Relaxed structures: LaNiRuGe2

In LaNiRuGe2, every La atom was replaced by Pr or Sm. Each began in the structure of LaNiRuGe2, and the atoms and the lattice relaxed within its symmetry.

LaNiRuGe2 (I-4m2), relaxed in PBEsol (our DFT code):
{"group": "I-4m2", "cell": {"a": 4.066, "c": 10.647}, "sites": [["Ge", "4e", 0, 0, 0.3709], ["La", "2a", 0, 0, 0], ["Ni", "2c", 0, 0.5, 0.25], ["Ru", "2d", 0, 0.5, 0.75]]}

LaNiRuGe2 (I-4m2), relaxed in PBEsol+U (VASP):
{"group": "I-4m2", "cell": {"a": 4.07, "c": 10.667}, "sites": [["Ge", "4e", 0, 0, 0.3708], ["La", "2a", 0, 0, 0], ["Ni", "2c", 0, 0.5, 0.25], ["Ru", "2d", 0, 0.5, 0.75]]}

LaNiRuGe2 (I-4m2), relaxed in HSE12 (our DFT code):
{"group": "I-4m2", "cell": {"a": 4.09, "c": 10.648}, "sites": [["Ge", "4e", 0, 0, 0.3689], ["La", "2a", 0, 0, 0], ["Ni", "2c", 0, 0.5, 0.25], ["Ru", "2d", 0, 0.5, 0.75]]}

LaNiRuGe2 (I-4m2), relaxed in HSE06 (our DFT code):
{"group": "I-4m2", "cell": {"a": 4.09, "c": 10.689}, "sites": [["Ge", "4e", 0, 0, 0.3692], ["La", "2a", 0, 0, 0], ["Ni", "2c", 0, 0.5, 0.25], ["Ru", "2d", 0, 0.5, 0.75]]}

SmNiRuGe2 (I-4m2), spin-polarized, relaxed in r2SCAN (our DFT code):
{"group": "I-4m2", "cell": {"a": 4.058, "c": 10.651}, "sites": [["Ge", "4e", 0, 0, 0.371], ["Ni", "2c", 0, 0.5, 0.25], ["Ru", "2d", 0, 0.5, 0.75], ["Sm", "2a", 0, 0, 0]]}

SmNiRuGe2 (I-4m2), spin-polarized, relaxed in HSE12 (our DFT code) (doubtful: the run may have ended in a false, metastable or unconverged electronic or spin state):
{"group": "I-4m2", "cell": {"a": 4.066, "c": 10.821}, "sites": [["Ge", "4e", 0, 0, 0.3659], ["Ni", "2c", 0, 0.5, 0.25], ["Ru", "2d", 0, 0.5, 0.75], ["Sm", "2a", 0, 0, 0]]}

SmNiRuGe2 (I-4m2), spin-polarized, relaxed in HSE06 (our DFT code) (doubtful: the run may have ended in a false, metastable or unconverged electronic or spin state):
{"group": "I-4m2", "cell": {"a": 4.067, "c": 10.759}, "sites": [["Ge", "4e", 0, 0, 0.3677], ["Ni", "2c", 0, 0.5, 0.25], ["Ru", "2d", 0, 0.5, 0.75], ["Sm", "2a", 0, 0, 0]]}
